Relaxed structures from a DFT study of these cases:
- interstitial O in TiSi2 (Fddd)
- off-center O on Ti's site in TiSi2 (Fddd)
- off-center O on Si's site in TiSi2 (Fddd)

They can include metastable forms and reference structures, such as a clean host or a free molecule. Learned potentials proposed many of the starting structures, and made any amorphous part.

A periodic cell (OSi127Ti64), relaxed in r2SCAN:
192
Lattice="9.5576 8.2293 8.5228 -9.5576 -8.2293 8.5228 9.5576 -8.2293 -8.5228" pbc="T T T"
Si 8.288 -9.12 -6.53
Ti 8.435 -6.28 -6.402
O 9.63 -8.098 -6.105
Si 4.775 -11.014 -4.256
Si 7.168 -9.561 -4.265
Si 7.159 -6.896 -4.253
Si 4.775 -5.451 -4.258
Si 9.564 -5.418 -4.254
Ti 7.166 -4.112 -4.257
Ti 11.95 -4.121 -4.266
Ti 9.563 -8.215 -4.211
Si 3.587 -13.064 -2.123
Ti 3.581 -10.29 -2.128
Si 5.968 -8.95 -2.127
Si 3.582 -7.507 -2.132
Si 8.351 -7.489 -2.089
Ti 5.973 -6.171 -2.13
Ti 10.748 -6.17 -2.114
Si 3.582 -4.832 -2.127
Si 8.354 -4.831 -2.128
Si 13.147 -4.833 -2.127
Si 5.97 -3.394 -2.124
Si 10.755 -3.395 -2.129
Ti 3.576 -2.053 -2.127
Ti 8.361 -2.06 -2.129
Si 2.364 -13.731 0.02
Ti 0.002 -12.358 0.004
Si 2.389 -11.015 -0.002
Si 0.003 -9.572 0.002
Si 4.77 -9.565 0.001
Ti 2.386 -8.223 -0.002
Ti 7.159 -8.231 0.006
Si 0 -6.894 -0.001
Si 4.773 -6.891 0.001
Si 9.561 -6.889 0.014
Si 11.951 -5.451 0.005
Si 2.382 -5.441 0
Si 7.16 -5.446 0.003
Ti 4.769 -4.106 0.005
Ti 9.554 -4.115 0
Si 2.379 -2.768 0.014
Si 7.159 -2.769 0.006
Si 11.947 -2.777 0
Si 4.758 -1.327 0.007
Si 9.557 -1.337 -0.001
Si 14.331 -1.339 -0.007
Ti 11.947 -0.002 -0.001
Si 1.214 -13.119 2.124
Si -1.189 -11.646 2.132
Si 3.583 -11.628 2.124
Ti 1.195 -10.312 2.129
Ti 5.971 -10.285 2.126
Si -1.191 -8.964 2.131
Si 3.576 -8.946 2.128
Si 8.358 -8.946 2.124
Si 1.193 -7.511 2.13
Si 5.964 -7.503 2.126
Ti -1.193 -6.179 2.132
Ti 3.576 -6.159 2.131
Ti 8.356 -6.167 2.129
Si 1.184 -4.812 2.132
Si 5.964 -4.824 2.13
Si 10.749 -4.831 2.13
Si -1.188 -3.393 2.139
Si 3.563 -3.362 2.131
Si 8.359 -3.391 2.129
Si 13.135 -3.397 2.132
Ti 10.75 -2.055 2.13
Ti 15.516 -2.074 2.131
Ti 1.167 -1.954 2.127
Ti 5.951 -2.038 2.133
Si 8.363 -0.719 2.13
Si 13.137 -0.727 2.133
Si 3.524 -0.64 2.139
Si 5.976 0.729 2.132
Si 10.756 0.719 2.131
Si 15.552 0.693 2.126
Ti 13.149 2.052 2.133
Si 7.165 -9.561 4.246
Si 7.153 -6.883 4.245
Si 9.546 -5.45 4.248
Si -4.775 -11.008 4.268
Si -0.002 -11.015 4.264
Si 4.778 -11.002 4.255
Si -2.389 -9.566 4.264
Si 2.387 -9.569 4.255
Ti -4.775 -8.23 4.263
Ti -0.001 -8.228 4.261
Ti 4.773 -8.227 4.254
Si -2.388 -6.897 4.262
Si 2.389 -6.892 4.262
Si -4.78 -5.451 4.263
Si 0.002 -5.454 4.261
Si 4.773 -5.442 4.263
Ti -2.386 -4.115 4.261
Ti 2.387 -4.118 4.264
Ti 7.161 -4.109 4.259
Ti 11.946 -4.122 4.264
Si 0.002 -2.787 4.265
Si 4.772 -2.78 4.261
Si 9.554 -2.775 4.261
Si 2.399 -1.315 4.277
Si 7.169 -1.335 4.261
Si 11.945 -1.339 4.262
Ti 4.793 0.003 4.273
Ti 9.559 -0.001 4.262
Ti 14.338 0.002 4.258
Si 7.177 1.344 4.263
Si 11.946 1.337 4.262
Si 2.44 1.356 4.313
Si 4.792 2.781 4.269
Si 9.562 2.78 4.261
Ti 11.95 4.115 4.261
Si 8.355 -7.519 6.342
Ti 10.762 -6.153 6.349
Ti 3.58 -10.289 6.386
Si -3.587 -8.953 6.397
Si 1.194 -8.952 6.39
Si 5.963 -8.957 6.373
Si -5.971 -7.5 6.39
Si -1.193 -7.509 6.393
Si 3.582 -7.511 6.39
Ti -3.58 -6.171 6.39
Ti 1.197 -6.17 6.393
Ti 5.973 -6.173 6.389
Si -1.192 -4.832 6.392
Si 3.586 -4.834 6.397
Si 8.359 -4.83 6.391
Si -3.579 -3.394 6.392
Si 1.201 -3.393 6.393
Si 5.972 -3.393 6.394
Si 10.75 -3.391 6.392
Ti -1.191 -2.051 6.402
Ti 3.585 -2.051 6.392
Ti 8.363 -2.059 6.392
Si 1.213 -0.733 6.436
Si 5.979 -0.722 6.397
Si 10.753 -0.723 6.392
Si 3.59 0.724 6.403
Si 8.365 0.719 6.392
Ti 5.981 2.059 6.399
Ti 10.751 2.061 6.393
Si 8.364 3.394 6.389
Si 5.966 4.834 6.386
Si 10.754 4.839 6.393
Si 9.525 -6.885 8.382
Si 9.576 6.926 8.435
Ti -7.184 -8.212 8.502
Ti -2.389 -8.226 8.525
Ti 7.153 -8.232 8.471
Si -4.774 -6.892 8.522
Si 0.003 -6.892 8.522
Si 4.779 -6.895 8.52
Si -2.382 -5.452 8.523
Si 2.392 -5.453 8.526
Si 7.173 -5.462 8.536
Ti -4.774 -4.118 8.525
Ti 0.006 -4.112 8.522
Ti 4.79 -4.124 8.529
Si -2.387 -2.778 8.524
Si 2.4 -2.78 8.529
Si 7.175 -2.786 8.521
Si -0.001 -1.337 8.534
Si 4.785 -1.339 8.53
Ti 2.401 0.003 8.54
Ti 7.173 -0.001 8.524
Si 4.789 1.338 8.529
Si 7.174 2.779 8.525
Ti 4.786 4.118 8.528
Ti 9.555 4.111 8.516
Si 7.164 5.442 8.508
Ti 3.59 2.056 10.65
Ti -5.943 -6.156 10.659
Ti -1.189 -6.17 10.653
Si -3.57 -4.827 10.653
Si 1.2 -4.835 10.653
Si 5.978 -4.849 10.662
Si -1.189 -3.394 10.651
Si 3.593 -3.401 10.656
Ti 1.2 -2.058 10.653
Ti 5.983 -2.074 10.656
Si 3.596 -0.723 10.656
Si 1.199 0.72 10.65
Si 5.979 0.713 10.655
Si 5.973 3.383 10.66
Ti -2.386 -4.109 12.783
Si 0.005 -2.775 12.777
Si 2.401 -1.343 12.772
Ti -0.001 0.001 12.754
Si 2.396 1.333 12.769
Ti -1.2 -2.056 14.893
Si 1.206 -0.7 14.866
